Relaxed point defects in Cs3Cu3Nb2Te8 (C2/c)

Each is one defect in a periodic cell, named by the atoms that it adds and removes. Nearby atoms may have rearranged, and its site needn't be the most stable one. Unless it was free, the lattice is the bulk crystal's, which may come from another functional.

One interstitial H atom (Cs12Cu12HNb8Te32, charge +1), relaxed in r2SCAN+rVV10:
65
Lattice="0 12.0277 0 12.6971 -3.0069 -0.2467 -3.6353 3.0069 -14.3294" pbc="T T T"
Cs 9.015 6.033 -14.551
Cs 8.961 12.019 -14.547
Cs -0.13 6.048 -13.423
Cs -0.06 11.959 -13.45
Te 2.518 2.96 -13.053
Te 2.542 8.944 -13.054
Te 5.548 5.999 -12.688
Te 5.547 12.01 -12.692
Te 8.43 2.982 -12.257
Te 8.418 8.969 -12.228
Cu 3.847 1.473 -11.385
Te -1.216 3.004 -11.446
Nb 3.81 4.49 -11.388
Cu 3.863 7.49 -11.363
Te -1.207 9.044 -11.387
Nb 3.819 10.485 -11.393
Cu 6.766 4.512 -10.933
Cu 6.771 10.535 -10.931
Cu 9.681 1.47 -10.522
Nb 9.723 4.481 -10.483
Cu 9.68 7.491 -10.468
Nb 9.72 10.492 -10.484
Te 2.053 6.029 -10.205
Te 2.049 12.026 -10.221
Te 5.1 2.968 -9.637
Te 5.114 8.989 -9.622
Te 7.994 -0.009 -9.18
Te 7.987 5.988 -9.17
Te -1.658 5.944 -8.616
Te -1.68 11.987 -8.569
Cs 0.925 2.975 -8.159
Cs 0.929 9.005 -8.122
Cs 4.538 6.013 -7.299
Cs 4.53 12.014 -7.32
Cs 8.154 3.033 -6.493
Cs 8.102 9.002 -6.471
Te 10.755 0.046 -5.994
Te 10.741 6.087 -5.98
Te 1.054 6.033 -5.381
Te 1.105 12.061 -5.315
Te 3.926 3.055 -4.953
Te 3.951 9.035 -4.939
Te 7.043 -0.004 -4.389
Te 6.994 5.951 -4.317
Nb -0.687 1.54 -4.061
Cu -0.65 4.546 -4.067
Nb -0.691 7.543 -4.083
Cu -0.633 10.562 -4.049
Cu 2.245 1.614 -3.589
Cu 2.268 7.514 -3.614
Nb 5.236 1.506 -3.281
Te 10.214 2.997 -3.182
Cu 5.155 4.516 -3.164
Nb 5.228 7.51 -3.166
Te 10.218 9.018 -3.183
Cu 5.292 10.497 -3.245
Te 0.574 3.067 -2.272
Te 0.587 9.038 -2.295
Te 3.409 -0.174 -2.04
Te 3.475 6.021 -1.857
Te 6.431 2.957 -1.53
Te 6.526 9.054 -1.519
Cs 9.136 0.019 -1.051
Cs 9.139 6.02 -1.062
H 4.088 0.278 -0.529

One interstitial H atom (Cs12Cu12HNb8Te32, charge -1), loosely relaxed in r2SCAN+rVV10:
65
Lattice="0 12.0277 0 12.6971 -3.0069 -0.2467 -3.6353 3.0069 -14.3294" pbc="T T T"
Cs -0.063 5.953 -13.485
Cs -0.06 11.979 -13.526
Te 2.55 2.92 -13.032
Te 2.549 8.949 -13.02
Te 5.587 5.976 -12.684
Te 5.567 11.987 -12.685
Te 8.45 8.964 -12.264
Te 8.45 2.942 -12.247
Cu 3.868 1.449 -11.361
Te -1.171 2.98 -11.381
Nb 3.85 4.45 -11.397
Cu 3.884 7.466 -11.358
Te -1.187 9.001 -11.403
Nb 3.838 10.474 -11.37
Cu 6.792 4.483 -10.929
Cu 6.785 10.491 -10.933
Cu 9.698 1.447 -10.491
Nb 9.733 4.456 -10.475
Cu 9.691 7.467 -10.502
Nb 9.733 10.469 -10.481
Te 2.068 5.981 -10.222
Te 2.038 12.01 -10.233
Te 5.13 2.947 -9.621
Te 5.124 8.967 -9.598
Te 7.999 -0.047 -9.18
Te 8.002 5.975 -9.175
Te -1.698 5.933 -8.556
Te -1.695 11.946 -8.565
Cs 0.989 2.965 -8.077
Cs 0.951 8.976 -8.124
Cs 4.516 5.962 -7.265
Cs 4.485 12.033 -7.272
Cs 8.048 2.999 -6.418
Cs 8.104 9.048 -6.411
Te 10.748 0.042 -5.986
Te 10.736 6.081 -6.001
Te 1.046 6.024 -5.409
Te 1.073 12.038 -5.392
Te 3.983 2.99 -5.046
Te 3.914 9.033 -5.001
Te 6.942 -0.036 -4.525
Te 6.976 5.992 -4.394
Nb -0.648 1.53 -4.084
Cu -0.632 4.537 -4.068
Nb -0.678 7.546 -4.105
Cu -0.625 10.55 -4.072
Cu 2.359 1.501 -3.664
Cu 2.268 7.509 -3.66
Cu 5.162 4.468 -3.254
Cu 5.16 10.542 -3.267
Te 10.245 3.009 -3.173
Nb 5.203 7.528 -3.227
Te 10.276 9.016 -3.149
Nb 5.295 1.475 -3.005
Te 0.664 3.047 -2.347
Te 0.613 9.035 -2.323
Te 3.417 -0.042 -1.876
H 6.255 0.45 -1.866
Te 3.479 6.004 -1.924
Te 6.49 9.066 -1.581
Te 6.518 3.22 -1.472
Cs 8.953 0.052 -1.251
Cs 9.099 6.05 -1.11
Cs 0.01 0.002 -0.001
Cs -0.003 5.977 -0.018

One interstitial H atom (Cs12Cu12HNb8Te32, atomic moments summing to 0.6 μB), loosely relaxed in r2SCAN+rVV10:
65
Lattice="0 12.0277 0 12.6971 -3.0069 -0.2467 -3.6353 3.0069 -14.3294" pbc="T T T"
Cs 9.058 12.01 -14.565
Cs -0.083 5.955 -13.469
Cs -0.059 11.975 -13.5
Te 2.546 2.918 -13.056
Te 2.549 8.944 -13.046
Te 5.576 5.973 -12.692
Te 5.568 11.985 -12.688
Te 8.447 2.945 -12.252
Te 8.446 8.959 -12.252
Cu 3.863 1.449 -11.379
Te -1.183 2.979 -11.394
Nb 3.837 4.449 -11.406
Cu 3.872 7.463 -11.376
Te -1.192 9.003 -11.406
Nb 3.833 10.47 -11.386
Cu 6.786 4.479 -10.933
Cu 6.784 10.492 -10.932
Cu 9.695 1.447 -10.497
Nb 9.734 4.455 -10.482
Cu 9.691 7.463 -10.495
Nb 9.733 10.466 -10.478
Te 2.06 5.982 -10.232
Te 2.052 12.007 -10.223
Te 5.118 2.944 -9.631
Te 5.117 8.96 -9.617
Te 7.999 -0.047 -9.176
Te 8 5.967 -9.177
Te -1.678 5.932 -8.578
Te -1.68 11.943 -8.572
Cs 0.947 2.96 -8.119
Cs 0.946 8.965 -8.14
Cs 4.531 5.976 -7.301
Cs 4.517 12.012 -7.291
Cs 8.104 2.999 -6.443
Cs 8.126 9.025 -6.439
Te 10.739 0.041 -5.979
Te 10.745 6.063 -5.997
Te 1.054 6.013 -5.404
Te 1.06 12.032 -5.41
Te 3.947 3.024 -5.023
Te 3.929 9.015 -4.99
Te 6.956 -0.046 -4.421
Te 7 5.985 -4.374
Nb -0.657 1.52 -4.086
Cu -0.632 4.531 -4.065
Nb -0.671 7.536 -4.095
Cu -0.624 10.542 -4.073
Cu 2.324 1.505 -3.69
Cu 2.272 7.5 -3.655
Cu 5.139 4.521 -3.282
Te 10.246 3.001 -3.168
Nb 5.219 7.523 -3.207
Te 10.264 9.003 -3.16
Cu 5.152 10.511 -3.236
Nb 5.25 1.485 -3.113
Te 0.652 3.031 -2.337
Te 0.623 9.038 -2.323
Te 3.431 -0.028 -1.909
Te 3.481 6.01 -1.903
H 6.214 0.69 -1.742
Te 6.497 9.062 -1.558
Te 6.482 3.191 -1.529
Cs 9.083 0.029 -1.137
Cs 9.138 6.042 -1.078
Cs 12.695 2.98 -0.249
